Relaxed structures from a DFT study of cyclo[CH(SiI2)CHCHCHCH] adsorbed on Ni/Si-terminated NiSi(111)

They can include metastable forms and reference structures, such as a clean host or a free molecule. Learned potentials proposed many of the starting structures, and made any amorphous part.

A slab (C5H5I2Ni42Si49), relaxed in rev-vdW-DF2 with the first 51 atoms held:
103
Lattice="12.2077 0 0 -3.6401 9.4845 0 0 0 25" pbc="T T F"
Si 10.925 0.632 6
Si 5.643 3.794 6
Si 0.36 6.955 6
Ni 10.224 2.833 6.214
Ni 4.942 5.995 6.214
Ni -0.341 9.156 6.214
Si 5.426 0.475 6.349
Si 0.144 3.637 6.349
Si 7.069 6.798 6.349
Si 1.746 1.488 6.425
Si 8.671 4.65 6.425
Si 3.389 7.811 6.425
Ni 3.874 2.291 6.56
Ni -1.409 5.453 6.56
Ni 5.516 8.614 6.56
Si 8.455 1.331 6.774
Si 3.172 4.492 6.774
Si -2.11 7.654 6.774
Ni 6.365 2.25 7.511
Ni 1.083 5.412 7.511
Ni 8.008 8.573 7.511
Ni -0.119 1.743 7.78
Ni 6.806 4.905 7.78
Ni 1.523 8.066 7.78
Si 9.998 2.662 8.517
Si 4.716 5.824 8.517
Si -0.567 8.985 8.517
Ni 2.372 1.702 8.731
Ni 9.297 4.863 8.731
Ni 4.015 8.025 8.731
Si 6.102 0.357 8.942
Si 4.499 2.505 8.866
Si 0.82 3.518 8.942
Si -0.783 5.667 8.866
Si 7.745 6.68 8.942
Si 6.142 8.828 8.866
Ni 8.229 1.16 9.077
Ni 2.947 4.321 9.077
Ni -2.336 7.483 9.077
Si 0.603 0.2 9.291
Si 7.528 3.361 9.291
Si 2.246 6.522 9.291
Ni 10.721 1.119 10.028
Ni 5.438 4.28 10.028
Ni 0.156 7.441 10.028
Ni 4.236 0.612 10.296
Ni -1.046 3.773 10.296
Ni 5.879 6.934 10.296
Si 2.147 1.531 11.033
Si 9.072 4.692 11.033
Si 3.789 7.854 11.033
Ni 6.703 0.563 11.276
Ni 1.434 3.729 11.269
Ni 8.364 6.899 11.252
Si 8.852 1.335 11.396
Si 3.587 4.516 11.417
Si -0.095 5.552 11.42
Si -1.708 7.687 11.401
Si 5.172 2.38 11.469
Si 6.821 8.694 11.494
Ni 0.403 0.016 11.581
Ni 7.31 3.17 11.6
Ni 2.044 6.329 11.578
Si -0.319 2.213 11.758
Si 6.624 5.395 11.797
Si 1.32 8.544 11.774
Ni 4.52 6.31 12.545
Ni 9.749 3.124 12.567
Ni -0.838 9.45 12.639
Ni 3.279 2.607 12.826
Ni -1.977 5.741 12.781
Ni 4.939 8.924 12.886
Ni 0.512 5.616 13.632
Si 6.501 0.268 13.686
Ni 5.705 2.501 13.702
Si 1.27 3.374 13.653
Si 8.274 6.626 13.667
Ni 7.501 8.847 13.704
Si 2.621 6.342 13.938
Si -1.005 7.439 13.908
Ni 1.157 8.139 13.948
Si 9.413 1.243 13.967
Ni -0.621 1.896 13.973
Si 7.83 3.215 13.973
Si 4.252 4.389 14.008
Ni 6.451 5.041 13.995
Si 1.055 0.315 14.145
Si -1.097 4.136 14.169
Si 5.918 7.257 14.228
Si 4.105 0.949 14.286
C 1.784 0.457 16.006
C 3.252 0.983 16.038
Si 11.46 1.764 16.15
H -1.922 8.908 16.38
C 3.121 2.36 16.609
H 3.897 0.357 16.686
H 3.965 3.049 16.676
C 0.98 1.429 16.928
I 10.586 4.217 16.878
C 1.881 2.62 17.059
I 9.866 0.296 17.447
H 1.572 3.553 17.533
H 0.783 0.974 17.919

A slab (C5H5I2Ni42Si49), relaxed in rev-vdW-DF2 with the first 51 atoms held:
103
Lattice="12.2077 0 0 -3.6401 9.4845 0 0 0 25" pbc="T T F"
Si 10.925 0.632 6
Si 5.643 3.794 6
Si 0.36 6.955 6
Ni 10.224 2.833 6.214
Ni 4.942 5.995 6.214
Ni -0.341 9.156 6.214
Si 5.426 0.475 6.349
Si 0.144 3.637 6.349
Si 7.069 6.798 6.349
Si 1.746 1.488 6.425
Si 8.671 4.65 6.425
Si 3.389 7.811 6.425
Ni 3.874 2.291 6.56
Ni -1.409 5.453 6.56
Ni 5.516 8.614 6.56
Si 8.455 1.331 6.774
Si 3.172 4.492 6.774
Si -2.11 7.654 6.774
Ni 6.365 2.25 7.511
Ni 1.083 5.412 7.511
Ni 8.008 8.573 7.511
Ni -0.119 1.743 7.78
Ni 6.806 4.905 7.78
Ni 1.523 8.066 7.78
Si 9.998 2.662 8.517
Si 4.716 5.824 8.517
Si -0.567 8.985 8.517
Ni 2.372 1.702 8.731
Ni 9.297 4.863 8.731
Ni 4.015 8.025 8.731
Si 6.102 0.357 8.942
Si 4.499 2.505 8.866
Si 0.82 3.518 8.942
Si -0.783 5.667 8.866
Si 7.745 6.68 8.942
Si 6.142 8.828 8.866
Ni 8.229 1.16 9.077
Ni 2.947 4.321 9.077
Ni -2.336 7.483 9.077
Si 0.603 0.2 9.291
Si 7.528 3.361 9.291
Si 2.246 6.522 9.291
Ni 10.721 1.119 10.028
Ni 5.438 4.28 10.028
Ni 0.156 7.441 10.028
Ni 4.236 0.612 10.296
Ni -1.046 3.773 10.296
Ni 5.879 6.934 10.296
Si 2.147 1.531 11.033
Si 9.072 4.692 11.033
Si 3.789 7.854 11.033
Ni 6.691 0.58 11.305
Ni 1.428 3.726 11.261
Ni 8.34 6.886 11.293
Si 5.186 2.399 11.42
Si 3.573 4.524 11.413
Si -1.705 7.636 11.406
Si 6.813 8.722 11.395
Si 8.864 1.339 11.458
Si -0.092 5.529 11.513
Ni 0.41 0.003 11.571
Ni 7.339 3.15 11.554
Ni 2.057 6.334 11.583
Si 1.332 8.523 11.747
Si -0.328 2.222 11.824
Si 6.598 5.361 11.779
Ni -0.795 9.444 12.541
Ni 9.766 3.133 12.594
Ni 4.461 6.287 12.633
Ni 3.292 2.584 12.781
Ni 4.915 8.913 12.752
Ni -1.968 5.756 12.894
Ni 7.475 8.745 13.544
Ni 5.807 2.482 13.611
Si 1.311 3.373 13.665
Ni 0.635 5.651 13.714
Si 8.175 6.507 13.683
Si 0.952 0.116 13.944
Si 7.888 3.264 13.893
Si 4.239 4.298 13.929
Ni 1.003 8.208 13.948
Si 6.659 0.254 13.995
Ni -0.586 1.812 14.024
Ni 6.389 5.009 13.969
Si -1.157 7.578 13.99
Si 4.218 0.962 14.097
Si -0.989 4.074 14.204
Si 2.822 6.859 14.155
Si 5.845 7.312 14.213
Si 9.567 0.731 14.408
C 7.122 0.194 15.921
C 5.077 7.837 15.886
C 3.619 7.298 15.969
C 4.991 9.408 15.973
Si 1 8.277 16.139
H 6.839 1.159 16.367
H 3.558 6.369 16.558
C 2.834 8.467 16.605
H 5.691 7.451 16.716
I 3.508 1.108 16.799
H 9.082 0.282 16.915
I -0.022 6.605 17.688
H 2.97 8.488 17.704

A slab (C5H5I2Ni42Si49), relaxed in rev-vdW-DF2 with the first 51 atoms held:
103
Lattice="12.2077 0 0 -3.6401 9.4845 0 0 0 25" pbc="T T F"
Si 10.925 0.632 6
Si 5.643 3.794 6
Si 0.36 6.955 6
Ni 10.224 2.833 6.214
Ni 4.942 5.995 6.214
Ni -0.341 9.156 6.214
Si 5.426 0.475 6.349
Si 0.144 3.637 6.349
Si 7.069 6.798 6.349
Si 1.746 1.488 6.425
Si 8.671 4.65 6.425
Si 3.389 7.811 6.425
Ni 3.874 2.291 6.56
Ni -1.409 5.453 6.56
Ni 5.516 8.614 6.56
Si 8.455 1.331 6.774
Si 3.172 4.492 6.774
Si -2.11 7.654 6.774
Ni 6.365 2.25 7.511
Ni 1.083 5.412 7.511
Ni 8.008 8.573 7.511
Ni -0.119 1.743 7.78
Ni 6.806 4.905 7.78
Ni 1.523 8.066 7.78
Si 9.998 2.662 8.517
Si 4.716 5.824 8.517
Si -0.567 8.985 8.517
Ni 2.372 1.702 8.731
Ni 9.297 4.863 8.731
Ni 4.015 8.025 8.731
Si 6.102 0.357 8.942
Si 4.499 2.505 8.866
Si 0.82 3.518 8.942
Si -0.783 5.667 8.866
Si 7.745 6.68 8.942
Si 6.142 8.828 8.866
Ni 8.229 1.16 9.077
Ni 2.947 4.321 9.077
Ni -2.336 7.483 9.077
Si 0.603 0.2 9.291
Si 7.528 3.361 9.291
Si 2.246 6.522 9.291
Ni 10.721 1.119 10.028
Ni 5.438 4.28 10.028
Ni 0.156 7.441 10.028
Ni 4.236 0.612 10.296
Ni -1.046 3.773 10.296
Ni 5.879 6.934 10.296
Si 2.147 1.531 11.033
Si 9.072 4.692 11.033
Si 3.789 7.854 11.033
Ni 6.708 0.57 11.235
Ni 8.375 6.89 11.208
Ni 1.403 3.725 11.332
Si 8.853 1.344 11.398
Si 5.185 2.392 11.447
Si 3.572 4.52 11.391
Si -0.121 5.562 11.417
Si -1.711 7.702 11.395
Si 6.815 8.68 11.48
Ni 0.383 0.01 11.572
Ni 7.32 3.179 11.589
Ni 2.032 6.327 11.555
Si -0.354 2.204 11.817
Si 6.628 5.4 11.794
Si 1.342 8.547 11.813
Ni 4.501 6.305 12.538
Ni 9.717 3.135 12.597
Ni -0.852 9.445 12.637
Ni 3.275 2.628 12.785
Ni -2 5.823 12.812
Ni 4.911 8.915 12.826
Si 6.526 0.328 13.624
Ni 0.517 5.686 13.628
Si 8.199 6.668 13.619
Ni 5.708 2.557 13.668
Ni 7.369 8.885 13.695
Si 1.356 3.463 13.832
Si 2.63 6.433 13.902
Si 0.902 0.273 14.006
Si 9.402 1.199 13.971
Ni -0.638 1.954 14.027
Si 7.815 3.252 13.982
Si -1.056 4.189 14.031
Si 4.227 4.401 13.97
Ni 6.414 5.059 13.982
Si -0.969 7.487 14.022
Ni 1.185 8.225 14.057
Si 4.14 1.006 14.227
Si 5.852 7.261 14.262
C -1.279 8.137 15.792
C -2.201 9.369 15.841
C 0.16 8.654 15.898
C 3.711 0.697 16.05
Si 1.662 2.779 16.05
H -3.139 9.18 16.384
C 2.267 1.013 16.493
H -1.528 7.35 16.522
H 0.81 8.116 16.599
H 4.484 1.124 16.706
I -0.843 2.708 16.804
I 2.943 4.328 17.548
H 2.197 0.938 17.597

A slab (C5H5I2Ni42Si49), relaxed in rev-vdW-DF2 with the first 51 atoms held:
103
Lattice="12.2077 0 0 -3.6401 9.4845 0 0 0 25" pbc="T T F"
Si 10.925 0.632 6
Si 5.643 3.794 6
Si 0.36 6.955 6
Ni 10.224 2.833 6.214
Ni 4.942 5.995 6.214
Ni -0.341 9.156 6.214
Si 5.426 0.475 6.349
Si 0.144 3.637 6.349
Si 7.069 6.798 6.349
Si 1.746 1.488 6.425
Si 8.671 4.65 6.425
Si 3.389 7.811 6.425
Ni 3.874 2.291 6.56
Ni -1.409 5.453 6.56
Ni 5.516 8.614 6.56
Si 8.455 1.331 6.774
Si 3.172 4.492 6.774
Si -2.11 7.654 6.774
Ni 6.365 2.25 7.511
Ni 1.083 5.412 7.511
Ni 8.008 8.573 7.511
Ni -0.119 1.743 7.78
Ni 6.806 4.905 7.78
Ni 1.523 8.066 7.78
Si 9.998 2.662 8.517
Si 4.716 5.824 8.517
Si -0.567 8.985 8.517
Ni 2.372 1.702 8.731
Ni 9.297 4.863 8.731
Ni 4.015 8.025 8.731
Si 6.102 0.357 8.942
Si 4.499 2.505 8.866
Si 0.82 3.518 8.942
Si -0.783 5.667 8.866
Si 7.745 6.68 8.942
Si 6.142 8.828 8.866
Ni 8.229 1.16 9.077
Ni 2.947 4.321 9.077
Ni -2.336 7.483 9.077
Si 0.603 0.2 9.291
Si 7.528 3.361 9.291
Si 2.246 6.522 9.291
Ni 10.721 1.119 10.028
Ni 5.438 4.28 10.028
Ni 0.156 7.441 10.028
Ni 4.236 0.612 10.296
Ni -1.046 3.773 10.296
Ni 5.879 6.934 10.296
Si 2.147 1.531 11.033
Si 9.072 4.692 11.033
Si 3.789 7.854 11.033
Ni 6.728 0.564 11.207
Ni 1.428 3.731 11.251
Ni 8.329 6.899 11.314
Si 8.861 1.377 11.416
Si 3.586 4.525 11.438
Si -1.708 7.66 11.42
Si 6.797 8.722 11.358
Ni 0.402 0 11.536
Si 5.176 2.368 11.509
Si -0.118 5.546 11.471
Ni 7.313 3.162 11.566
Ni 2.025 6.339 11.588
Si -0.327 2.215 11.798
Si 6.577 5.368 11.813
Si 1.339 8.557 11.793
Ni -0.768 9.464 12.53
Ni 4.468 6.33 12.629
Ni 9.696 3.077 12.73
Ni 4.945 8.958 12.745
Ni -2.02 5.789 12.845
Ni 3.283 2.608 12.868
Ni 7.478 8.763 13.479
Si 6.59 0.315 13.6
Si 1.26 3.439 13.631
Ni 0.444 5.683 13.696
Si 8.142 6.54 13.703
Ni 5.729 2.555 13.751
Si 0.977 0.037 13.872
Si 7.795 3.429 13.912
Ni -0.512 1.846 14.038
Si 4.17 4.406 14.038
Ni 6.317 5.13 14.025
Si 2.561 6.422 13.964
Si -1.055 7.56 14.031
Ni 1.137 8.21 13.985
Si 9.572 0.918 14.222
Si -1.113 4.127 14.207
Si 4.211 0.919 14.255
Si 5.778 7.442 14.292
C 9.157 0.297 16.064
C 5.438 8.209 16.064
Si -0.638 1.794 16.224
H 8.189 0.736 16.349
H 4.44 7.848 16.376
I 10.47 4.252 16.829
C 6.52 7.795 17.005
C 10.267 0.664 17.092
H 6.742 6.744 17.208
I 1.501 1.828 17.527
C 7.187 8.832 17.536
H 9.876 1.248 17.945
H 8.026 8.753 18.228

A slab (C5H5I2Ni42Si49), relaxed in rev-vdW-DF2 with the first 51 atoms held:
103
Lattice="12.2077 0 0 -3.6401 9.4845 0 0 0 25" pbc="T T F"
Si 10.925 0.632 6
Si 5.643 3.794 6
Si 0.36 6.955 6
Ni 10.224 2.833 6.214
Ni 4.942 5.995 6.214
Ni -0.341 9.156 6.214
Si 5.426 0.475 6.349
Si 0.144 3.637 6.349
Si 7.069 6.798 6.349
Si 1.746 1.488 6.425
Si 8.671 4.65 6.425
Si 3.389 7.811 6.425
Ni 3.874 2.291 6.56
Ni -1.409 5.453 6.56
Ni 5.516 8.614 6.56
Si 8.455 1.331 6.774
Si 3.172 4.492 6.774
Si -2.11 7.654 6.774
Ni 6.365 2.25 7.511
Ni 1.083 5.412 7.511
Ni 8.008 8.573 7.511
Ni -0.119 1.743 7.78
Ni 6.806 4.905 7.78
Ni 1.523 8.066 7.78
Si 9.998 2.662 8.517
Si 4.716 5.824 8.517
Si -0.567 8.985 8.517
Ni 2.372 1.702 8.731
Ni 9.297 4.863 8.731
Ni 4.015 8.025 8.731
Si 6.102 0.357 8.942
Si 4.499 2.505 8.866
Si 0.82 3.518 8.942
Si -0.783 5.667 8.866
Si 7.745 6.68 8.942
Si 6.142 8.828 8.866
Ni 8.229 1.16 9.077
Ni 2.947 4.321 9.077
Ni -2.336 7.483 9.077
Si 0.603 0.2 9.291
Si 7.528 3.361 9.291
Si 2.246 6.522 9.291
Ni 10.721 1.119 10.028
Ni 5.438 4.28 10.028
Ni 0.156 7.441 10.028
Ni 4.236 0.612 10.296
Ni -1.046 3.773 10.296
Ni 5.879 6.934 10.296
Si 2.147 1.531 11.033
Si 9.072 4.692 11.033
Si 3.789 7.854 11.033
Ni 6.726 0.573 11.242
Ni 1.424 3.726 11.241
Ni 8.373 6.887 11.243
Si 8.855 1.375 11.393
Si 3.57 4.491 11.413
Si -1.695 7.664 11.429
Si 6.811 8.699 11.425
Si 5.187 2.372 11.51
Si -0.114 5.537 11.483
Ni 0.391 0.004 11.565
Ni 7.323 3.191 11.594
Ni 2.019 6.33 11.589
Si -0.316 2.221 11.791
Si 6.592 5.396 11.769
Si 1.34 8.555 11.793
Ni 4.459 6.288 12.522
Ni 9.74 3.127 12.638
Ni -0.772 9.461 12.552
Ni 3.285 2.612 12.847
Ni 4.942 8.911 12.822
Ni -2.005 5.751 12.851
Si 8.172 6.54 13.62
Ni 7.391 8.77 13.616
Si 6.607 0.335 13.652
Ni 5.808 2.562 13.749
Si 1.25 3.454 13.659
Ni 0.417 5.647 13.725
Si 9.548 1.155 13.917
Ni 6.331 5.058 13.923
Si 2.559 6.332 13.949
Si -2.686 9.408 13.902
Ni -0.464 1.798 14.032
Si -1.028 7.526 14.031
Ni 1.173 8.195 13.987
Si 7.953 3.459 14.125
Si 4.173 4.389 14.063
Si 4.249 0.944 14.22
Si 5.811 7.232 14.205
Si -1.189 4.087 14.342
C 8.67 3.77 15.952
C 10.197 4.052 16.11
Si -0.146 1.849 16.248
H 8.066 4.638 16.273
H -1.854 5.059 16.53
C 8.413 2.58 16.809
H 7.42 2.139 16.917
I 2.081 2.89 16.956
C 10.726 2.962 17.101
C 9.519 2.156 17.449
I 8.468 9.104 17.451
H -0.997 3.4 17.991
H 9.555 1.317 18.143
